Relaxed crystal structures

Ga2Se5 (C2/m), relaxed in vdW-DF-cx:
{"group": "C2/m", "cell": {"a": 12.258, "b": 3.79, "c": 8.945, "beta": 125.35}, "sites": [["Ga", "4i", 0.3809, 0, 0.6026], ["Se", "2a", 0, 0, 0], ["Se", "4i", 0.1799, 0, 0.6099], ["Se", "4i", 0.4076, 0, 0.1106]]}

GaSe (P63/mmc), relaxed in vdW-DF-cx:
{"group": "P6_3/mmc", "cell": {"a": 3.764, "c": 16.024}, "sites": [["Ga", "4f", "1/3", "2/3", 0.1738], ["Se", "4f", "1/3", "2/3", 0.5999]]}

GaSiSe (R-3m), relaxed in vdW-DF-cx:
{"group": "R-3m", "cell": {"a": 3.811, "c": 33.212}, "sites": [["Ga", "6c", 0, 0, 0.2491], ["Si", "6c", 0, 0, 0.3214], ["Se", "6c", 0, 0, 0.119]]}

GaGeSe (R-3m), relaxed in vdW-DF-cx:
{"group": "R-3m", "cell": {"a": 3.882, "c": 33.375}, "sites": [["Ga", "6c", 0, 0, 0.2474], ["Ge", "6c", 0, 0, 0.3203], ["Se", "6c", 0, 0, 0.1196]]}

Ga3PSe2 (R3m), relaxed in vdW-DF-cx:
{"group": "R3m", "cell": {"a": 3.811, "c": 33.206}, "sites": [["Ga", "3a", 0, 0, 0.2477], ["Ga", "3a", 0, 0, 0.3213], ["P", "3a", 0, 0, 0.6806], ["Ga", "3a", 0, 0, 0.7501], ["Se", "3a", 0, 0, 0.1176], ["Se", "3a", 0, 0, 0.8789]]}

Ga3W2Se7 (P-6), relaxed in vdW-DF-cx:
{"group": "P-6", "cell": {"a": 6.543, "c": 15.137}, "sites": [["W", "1a", 0, 0, 0], ["W", "3j", 0.5018, 0.0005, 0], ["Se", "2i", "2/3", "1/3", 0.1119], ["Se", "6l", 0.1648, 0.3335, 0.1113], ["Ga", "6l", 0.3328, -0.0005, 0.4194], ["Se", "6l", 0.6666, 0.0009, 0.3414]]}

Ga4TeSe3 (P3m1), relaxed in vdW-DF-cx:
{"group": "P3m1", "cell": {"a": 3.846, "c": 16.19}, "sites": [["Se", "1c", "2/3", "1/3", 0.0971], ["Ga", "1b", "1/3", "2/3", 0.1682], ["Ga", "1b", "1/3", "2/3", 0.3186], ["Te", "1c", "2/3", "1/3", 0.4043], ["Se", "1b", "1/3", "2/3", 0.6074], ["Ga", "1c", "2/3", "1/3", 0.6786], ["Ga", "1c", "2/3", "1/3", 0.8296], ["Se", "1b", "1/3", "2/3", 0.9003]]}

GaSe (P63/mmc), relaxed in vdW-DF-cx:
{"group": "P6_3/mmc", "cell": {"a": 3.77, "c": 15.851}, "sites": [["Ga", "4e", 0, 0, 0.173], ["Se", "4f", "1/3", "2/3", 0.5985]]}

GaSe (P-3m1), relaxed in vdW-DF-cx:
{"group": "P-3m1", "cell": {"a": 3.786, "c": 7.9}, "sites": [["Ga", "2c", 0, 0, 0.1541], ["Se", "2d", "1/3", "2/3", 0.3025]]}

GaSe (R3m), relaxed in vdW-DF-cx:
{"group": "R3m", "cell": {"a": 3.766, "c": 23.903}, "sites": [["Ga", "3a", 0, 0, 0.0513], ["Ga", "3a", 0, 0, 0.9492], ["Se", "3a", 0, 0, 0.7674], ["Se", "3a", 0, 0, 0.5663]]}

GaSe (C2/m), relaxed in vdW-DF-cx:
{"group": "C2/m", "cell": {"a": 16.438, "b": 3.772, "c": 9.757, "beta": 103.69}, "sites": [["Ga", "4i", 0.0668, 0, 0.0878], ["Ga", "4i", 0.2525, 0, 0.7001], ["Ga", "4i", 0.3627, 0, 0.5732], ["Se", "4i", 0.3402, 0, 0.9446], ["Se", "4i", 0.0422, 0, 0.3322], ["Se", "4i", 0.3469, 0, 0.3157]]}
